Relaxed structures: P4/mmm SrNb4O6(001) on I-4m2 KGa3(112)

4 cells of SrNb4O6(001) on 1 of KGa3(112), with [010] along [11-1]; the film is strained by +5.0% and +2.5% in the plane and −1.8% along its normal. The learned potential PET-MAD placed the film on the substrate, for up to three pairs of terminations. DFT then relaxed up to 6 Å on each side of the interface, with the rest of the substrate held and the rest of the film rigid, and the same atoms of each slab alone.

The interface (54 Ga, 18 K, 32 Nb, 48 O and 8 Sr atoms), relaxed in r2SCAN+rVV10:
160
Lattice="8.5341 0 0 0 8.7393 0 0 0 51.2" pbc="T T F"
Ga 2.956 5.056 6.575
K 3.104 1.651 7.104
Ga 1.631 7.281 7.145
Ga 0.594 4.917 7.66
K 5.923 4.332 8.024
Ga 3.983 7.158 8.031
Ga 5.933 8.63 8.379
Ga 8.096 7.513 8.529
Ga 2.682 5.317 9.334
K 0.111 2.156 9.366
Ga 1.935 7.783 9.816
Ga 0.244 5.705 10.13
Ga 5.174 1.273 10.277
Ga 3.613 3.447 10.791
K 5.412 6.442 11.234
Ga 2.808 0.905 11.27
Ga 6.074 2.987 11.784
K 8.119 0 12.122
Ga 8.119 4.37 12.122
Ga 1.614 3.032 12.469
Ga 4.866 0.9 13.013
K 2.297 6.554 13.049
Ga 4.153 3.47 13.438
Ga 2.481 1.338 13.924
Ga 7.459 5.708 14.072
Ga 5.787 7.84 14.559
K 7.644 2.185 14.948
Ga 5.075 5.269 14.984
Ga 8.327 7.401 15.527
Ga 1.822 0 15.875
K 1.822 4.37 15.875
Ga 3.852 7.401 16.223
K 4.534 2.185 16.802
Ga 7.103 5.269 16.767
Ga 6.391 7.84 17.191
Ga 4.719 5.708 17.678
Ga 1.163 1.338 17.826
Ga 8.025 3.47 18.312
Ga 7.312 0.9 18.737
K 1.347 6.554 18.701
Ga 2.03 3.032 19.281
K 4.059 0 19.629
Ga 4.059 4.37 19.629
Ga 6.089 3.032 19.976
Ga 0.806 0.9 20.52
K 6.771 6.554 20.555
Ga 0.094 3.47 20.945
Ga 6.956 1.338 21.431
Ga 3.4 5.708 21.579
Ga 1.728 7.84 22.066
K 3.585 2.185 22.455
Ga 1.016 5.269 22.49
Ga 4.267 7.401 23.034
K 6.344 4.4 23.35
Ga 6.354 8.718 23.412
Ga 8.344 7.266 23.803
Ga 3.025 5.297 24.235
K 0.437 2.091 24.437
Ga 2.28 7.846 24.684
Ga 5.707 1.44 25.355
Ga 0.735 5.658 25.454
Ga 4.121 3.476 25.579
Ga 3.192 0.987 26.036
K 5.671 6.735 26.044
Ga 6.723 3.007 27.1
Ga 2.527 2.931 27.582
Ga 0.353 4.479 27.739
Ga 4.828 1.325 28.024
Ga 0.346 1.706 28.051
Ga 4.679 4.099 28.105
K 2.559 7.231 28.795
K 6.924 7.27 29.01
O 2.602 0.65 30.634
O 2.587 5.066 30.631
O 6.857 5.066 30.634
O 0.472 7.236 30.612
O 4.731 7.22 30.616
Nb 4.736 0.733 30.721
O 6.874 0.651 30.651
Nb 0.47 0.753 30.71
O 4.742 2.844 30.711
O 0.456 2.867 30.655
Nb 0.457 4.976 30.684
Nb 4.72 4.976 30.707
Nb 0.468 7.218 32.617
Nb 4.728 7.219 32.62
Nb 2.593 0.679 32.658
Nb 6.874 0.677 32.664
Nb 0.463 2.852 32.663
Nb 4.737 2.866 32.69
Nb 2.593 5.04 32.653
Nb 6.873 5.046 32.658
O 2.598 7.227 32.728
O 6.867 7.226 32.721
O 2.596 2.86 32.761
O 6.87 2.86 32.776
Nb 4.733 0.649 34.783
Nb 0.47 0.663 34.78
O 2.601 0.655 34.781
O 6.869 0.656 34.784
O 0.464 2.862 34.789
O 4.736 2.856 34.803
Nb 0.467 5.065 34.785
O 2.599 5.058 34.78
Nb 4.732 5.057 34.776
O 6.869 5.056 34.781
O 0.469 7.229 34.773
O 4.733 7.224 34.774
O 2.602 2.858 36.801
O 6.869 2.858 36.801
O 2.602 7.228 36.801
O 6.869 7.228 36.801
Nb 2.601 0.676 36.858
Nb 6.868 0.676 36.858
Nb 0.469 2.855 36.859
Nb 4.736 2.855 36.859
Nb 2.601 5.046 36.858
Nb 6.868 5.046 36.858
Nb 0.469 7.225 36.859
Nb 4.736 7.225 36.859
Nb 0.468 0.673 38.758
Nb 4.735 0.673 38.758
Nb 0.468 5.043 38.758
Nb 4.735 5.043 38.758
O 2.602 0.672 38.956
O 6.869 0.672 38.956
O 0.466 2.858 38.958
O 4.733 2.858 38.958
O 2.602 5.042 38.956
O 6.869 5.042 38.956
O 0.466 7.228 38.958
O 4.733 7.228 38.958
Sr 2.58 2.956 40.538
Sr 6.847 2.956 40.538
Sr 2.58 7.325 40.538
Sr 6.847 7.325 40.538
O 0.484 0.562 40.843
O 4.752 0.562 40.843
O 0.484 4.932 40.843
O 4.752 4.932 40.843
Nb 0.485 0.88 42.737
Nb 4.753 0.88 42.737
O 0.488 2.861 42.705
O 4.755 2.861 42.705
Nb 0.485 5.25 42.737
Nb 4.753 5.25 42.737
O 0.488 7.231 42.705
O 4.755 7.231 42.705
O 2.615 0.893 42.757
O 6.882 0.893 42.757
O 2.615 5.263 42.757
O 6.882 5.263 42.757
Sr 2.624 3.245 44.244
Sr 6.891 3.245 44.244
Sr 2.624 7.614 44.244
Sr 6.891 7.614 44.244
O 0.477 0.368 44.591
O 4.744 0.368 44.591
O 0.477 4.738 44.591
O 4.744 4.738 44.591

The strained slab of P4/mmm SrNb4O6(001) alone (32 Nb, 48 O and 8 Sr atoms), relaxed in r2SCAN+rVV10:
88
Lattice="8.5341 0 0 0 8.7393 0 0 0 28" pbc="T T F"
O 2.63 0.655 7.048
O 6.897 0.655 7.048
O 2.63 5.025 7.048
O 6.897 5.025 7.048
O 0.498 2.836 7.057
O 4.765 2.835 7.058
O 0.498 7.204 7.058
O 4.765 7.205 7.057
Nb 0.498 0.662 7.164
Nb 4.765 0.661 7.165
Nb 0.498 5.031 7.165
Nb 4.766 5.031 7.164
Nb 0.497 2.836 9.049
Nb 4.764 2.837 9.049
Nb 0.497 7.207 9.049
Nb 4.764 7.206 9.049
Nb 2.63 0.656 9.057
Nb 6.898 0.656 9.057
Nb 2.631 5.026 9.057
Nb 6.897 5.025 9.057
O 2.631 2.84 9.167
O 6.898 2.84 9.167
O 2.631 7.21 9.167
O 6.898 7.21 9.167
Nb 0.498 0.657 11.201
O 2.632 0.655 11.195
Nb 4.765 0.656 11.203
O 6.898 0.654 11.195
O 0.497 2.842 11.2
O 4.764 2.841 11.2
Nb 0.498 5.026 11.203
O 2.631 5.024 11.195
Nb 4.765 5.026 11.201
O 6.899 5.024 11.195
O 0.497 7.211 11.2
O 4.764 7.211 11.2
O 2.631 2.842 13.217
O 6.898 2.842 13.217
O 2.631 7.212 13.217
O 6.898 7.212 13.217
Nb 2.63 0.66 13.273
Nb 6.897 0.66 13.273
Nb 0.499 2.839 13.274
Nb 4.766 2.839 13.274
Nb 2.63 5.03 13.273
Nb 6.897 5.03 13.273
Nb 0.499 7.209 13.274
Nb 4.766 7.209 13.274
Nb 0.497 0.657 15.174
Nb 4.764 0.657 15.174
Nb 0.497 5.026 15.174
Nb 4.764 5.026 15.174
O 2.631 0.656 15.371
O 6.898 0.656 15.371
O 0.495 2.842 15.374
O 4.762 2.842 15.374
O 2.631 5.026 15.371
O 6.898 5.026 15.371
O 0.495 7.212 15.374
O 4.762 7.212 15.374
Sr 2.609 2.94 16.953
Sr 6.876 2.94 16.953
Sr 2.609 7.309 16.953
Sr 6.876 7.309 16.953
O 0.514 0.546 17.259
O 4.781 0.546 17.259
O 0.514 4.916 17.259
O 4.781 4.916 17.259
O 0.517 2.845 19.121
O 4.784 2.845 19.121
O 0.517 7.215 19.121
O 4.784 7.215 19.121
Nb 0.515 0.864 19.152
O 2.644 0.877 19.172
Nb 4.782 0.864 19.152
O 6.911 0.877 19.172
Nb 0.515 5.234 19.152
O 2.644 5.246 19.172
Nb 4.782 5.234 19.152
O 6.911 5.246 19.172
Sr 2.653 3.228 20.659
Sr 6.92 3.228 20.659
Sr 2.653 7.598 20.659
Sr 6.92 7.598 20.659
O 0.506 0.352 21.006
O 4.774 0.352 21.006
O 0.506 4.722 21.006
O 4.774 4.722 21.006

The interface (54 Ga, 18 K, 32 Nb, 48 O and 8 Sr atoms), relaxed in r2SCAN+rVV10:
160
Lattice="8.5341 0 0 0 8.7393 0 0 0 51.84" pbc="T T F"
Ga 2.956 5.056 6.737
K 3.104 1.651 7.266
Ga 1.631 7.281 7.306
Ga 0.594 4.917 7.822
K 5.923 4.332 8.186
Ga 3.983 7.158 8.193
Ga 5.933 8.63 8.54
Ga 8.096 7.513 8.691
K 0.111 2.156 9.528
Ga 2.682 5.317 9.496
Ga 1.935 7.783 9.978
Ga 0.244 5.705 10.292
Ga 5.174 1.273 10.439
Ga 3.613 3.447 10.953
Ga 2.808 0.905 11.432
K 5.412 6.442 11.396
Ga 6.074 2.987 11.946
K 8.119 0 12.283
Ga 8.119 4.37 12.283
Ga 1.614 3.032 12.631
Ga 4.866 0.9 13.175
K 2.297 6.554 13.21
Ga 4.153 3.47 13.6
Ga 2.481 1.338 14.086
Ga 7.459 5.708 14.234
Ga 5.787 7.84 14.721
K 7.644 2.185 15.11
Ga 5.075 5.269 15.145
Ga 8.327 7.401 15.689
Ga 1.822 0 16.037
K 1.822 4.37 16.037
Ga 3.852 7.401 16.385
Ga 7.103 5.269 16.928
K 4.534 2.185 16.964
Ga 6.391 7.84 17.353
Ga 4.719 5.708 17.84
Ga 1.163 1.338 17.988
Ga 8.025 3.47 18.474
Ga 7.312 0.9 18.899
K 1.347 6.554 18.863
Ga 2.03 3.032 19.442
K 4.059 0 19.79
Ga 4.059 4.37 19.79
Ga 6.089 3.032 20.138
Ga 0.806 0.9 20.682
K 6.771 6.554 20.717
Ga 0.094 3.47 21.107
Ga 6.956 1.338 21.593
Ga 3.4 5.708 21.741
Ga 1.728 7.84 22.228
K 3.585 2.185 22.617
Ga 1.016 5.269 22.652
Ga 4.267 7.401 23.196
K 6.318 4.392 23.517
Ga 6.344 8.71 23.554
Ga 8.342 7.288 23.909
K 0.453 2.135 24.441
Ga 3.036 5.266 24.398
Ga 2.288 7.809 24.847
Ga 5.65 1.443 25.468
Ga 0.692 5.642 25.554
Ga 3.996 3.439 25.78
Ga 3.213 0.911 26.292
K 5.869 6.571 26.309
Ga 6.506 3.17 27.129
K 8.504 0.051 27.45
Ga 1.927 2.943 27.446
Ga 0.017 4.517 27.759
Ga 5.265 0.741 28.024
K 2.992 6.39 28.258
Ga 4.301 3.323 28.369
Ga 2.869 1.05 28.922
Sr 6.237 3.922 30.819
Sr 1.964 3.837 30.903
Sr 6.078 8.512 31.075
O 3.107 6.2 31.245
O 7.423 1.855 31.268
O 8.047 7.057 31.312
O 4.093 2.773 31.371
Sr 1.713 8.289 31.424
O 8.267 4.319 32.53
O 4.006 0.056 32.62
O 1.53 1.885 32.611
O 5.735 6.026 32.578
Nb 4.035 1.919 33.025
Nb 8.185 1.857 33
Nb 3.881 6.061 32.969
Nb 8.191 6.165 32.951
O 8.021 0.053 33.413
O 3.577 4.297 33.448
O 1.458 6.52 33.356
O 5.841 2.091 33.475
O 7.545 6.303 34.732
O 3.847 6.83 34.719
O 3.34 1.95 34.803
O 8.137 2.546 34.776
Sr 5.9 8.477 35.133
Sr 1.643 4.094 35.152
Sr 5.983 4.186 35.159
Sr 1.713 8.556 35.17
O 1.582 2.072 36.723
O 5.849 2.072 36.723
O 3.719 4.256 36.719
O 7.986 4.256 36.719
O 1.582 6.442 36.723
O 5.849 6.442 36.723
O 3.719 8.625 36.719
O 7.986 8.625 36.719
Nb 3.715 2.072 36.918
Nb 7.983 2.072 36.918
Nb 3.715 6.442 36.918
Nb 7.983 6.442 36.918
Nb 1.585 2.074 38.821
Nb 5.852 2.074 38.821
Nb 3.717 4.256 38.818
Nb 7.984 4.256 38.818
Nb 1.585 6.444 38.821
Nb 5.852 6.444 38.821
Nb 3.717 8.625 38.818
Nb 7.984 8.625 38.818
O 1.583 4.257 38.879
O 5.85 4.257 38.879
O 1.583 8.627 38.879
O 5.85 8.627 38.879
O 1.584 2.067 40.918
Nb 3.717 2.075 40.921
O 5.851 2.067 40.918
Nb 7.984 2.075 40.921
O 3.714 4.259 40.917
O 7.981 4.259 40.917
O 1.584 6.437 40.918
Nb 3.717 6.444 40.921
O 5.851 6.437 40.918
Nb 7.984 6.444 40.921
O 3.714 8.628 40.917
O 7.981 8.628 40.917
O 1.583 4.255 42.951
O 5.85 4.255 42.951
O 1.583 8.625 42.951
O 5.85 8.625 42.951
Nb 1.581 2.073 43.08
Nb 5.848 2.073 43.08
Nb 3.719 4.234 43.089
Nb 7.986 4.234 43.089
Nb 1.581 6.442 43.08
Nb 5.848 6.442 43.08
Nb 3.719 8.604 43.089
Nb 7.986 8.604 43.089
Nb 3.722 2.084 44.971
Nb 7.989 2.084 44.971
Nb 3.722 6.454 44.971
Nb 7.989 6.454 44.971
O 1.579 2.067 45.099
O 5.846 2.067 45.099
O 3.714 4.249 45.09
O 7.981 4.249 45.09
O 1.579 6.436 45.099
O 5.846 6.436 45.099
O 3.714 8.619 45.09
O 7.981 8.619 45.09

The strained slab of P4/mmm SrNb4O6(001) alone (32 Nb, 48 O and 8 Sr atoms), relaxed in r2SCAN+rVV10:
88
Lattice="8.5341 0 0 0 8.7393 0 0 0 28" pbc="T T F"
O 3.741 1.604 6.991
O 8.008 2.568 6.99
O 8.008 5.977 6.989
O 3.741 6.934 6.989
Sr 1.309 4.272 7.368
Sr 6.174 4.273 7.369
Sr 1.907 8.641 7.369
Sr 5.576 8.64 7.368
O 3.742 4.27 8.571
O 8.009 8.642 8.571
Nb 8.009 2.009 8.826
O 1.608 2.087 8.818
O 5.875 2.088 8.818
Nb 3.742 2.164 8.826
Nb 3.742 6.381 8.827
O 1.607 6.458 8.819
O 5.874 6.457 8.819
Nb 8.009 6.532 8.827
O 8.01 4.273 9.149
O 3.743 8.637 9.148
O 8.007 1.939 10.733
O 3.74 2.232 10.733
O 3.74 6.306 10.734
O 8.007 6.605 10.733
Sr 1.562 4.259 11.045
Sr 5.921 4.26 11.046
Sr 1.654 8.629 11.046
Sr 5.829 8.629 11.045
O 1.607 2.081 12.633
O 5.874 2.081 12.633
O 3.744 4.264 12.629
O 8.011 4.264 12.629
O 1.607 6.45 12.633
O 5.874 6.45 12.633
O 3.744 8.633 12.629
O 8.011 8.633 12.629
Nb 3.741 2.08 12.828
Nb 8.008 2.08 12.828
Nb 3.741 6.45 12.828
Nb 8.008 6.45 12.828
Nb 1.61 2.082 14.731
Nb 5.877 2.082 14.731
Nb 3.742 4.264 14.729
Nb 8.009 4.264 14.729
Nb 1.61 6.452 14.731
Nb 5.877 6.452 14.731
Nb 3.742 8.633 14.729
Nb 8.009 8.633 14.729
O 1.608 4.265 14.79
O 5.875 4.265 14.79
O 1.608 8.635 14.79
O 5.875 8.635 14.79
O 1.61 2.075 16.829
Nb 3.743 2.083 16.832
O 5.877 2.075 16.829
Nb 8.01 2.083 16.832
O 3.74 4.267 16.828
O 8.007 4.267 16.828
O 1.61 6.445 16.829
O 5.877 6.445 16.829
Nb 3.743 6.452 16.832
Nb 8.01 6.452 16.832
O 3.74 8.636 16.828
O 8.007 8.636 16.828
O 1.608 4.263 18.861
O 5.875 4.263 18.861
O 1.608 8.633 18.861
O 5.875 8.633 18.861
Nb 1.606 2.081 18.991
Nb 5.873 2.081 18.991
Nb 3.745 4.242 19
Nb 8.012 4.242 19
Nb 1.606 6.45 18.991
Nb 5.873 6.45 18.991
Nb 3.745 8.612 19
Nb 8.012 8.612 19
Nb 3.748 2.092 20.882
Nb 8.015 2.092 20.882
Nb 3.748 6.462 20.882
Nb 8.015 6.462 20.882
O 1.605 2.075 21.009
O 5.872 2.075 21.009
O 3.739 4.258 21
O 8.006 4.258 21
O 1.605 6.444 21.009
O 5.872 6.444 21.009
O 3.739 8.627 21
O 8.006 8.627 21
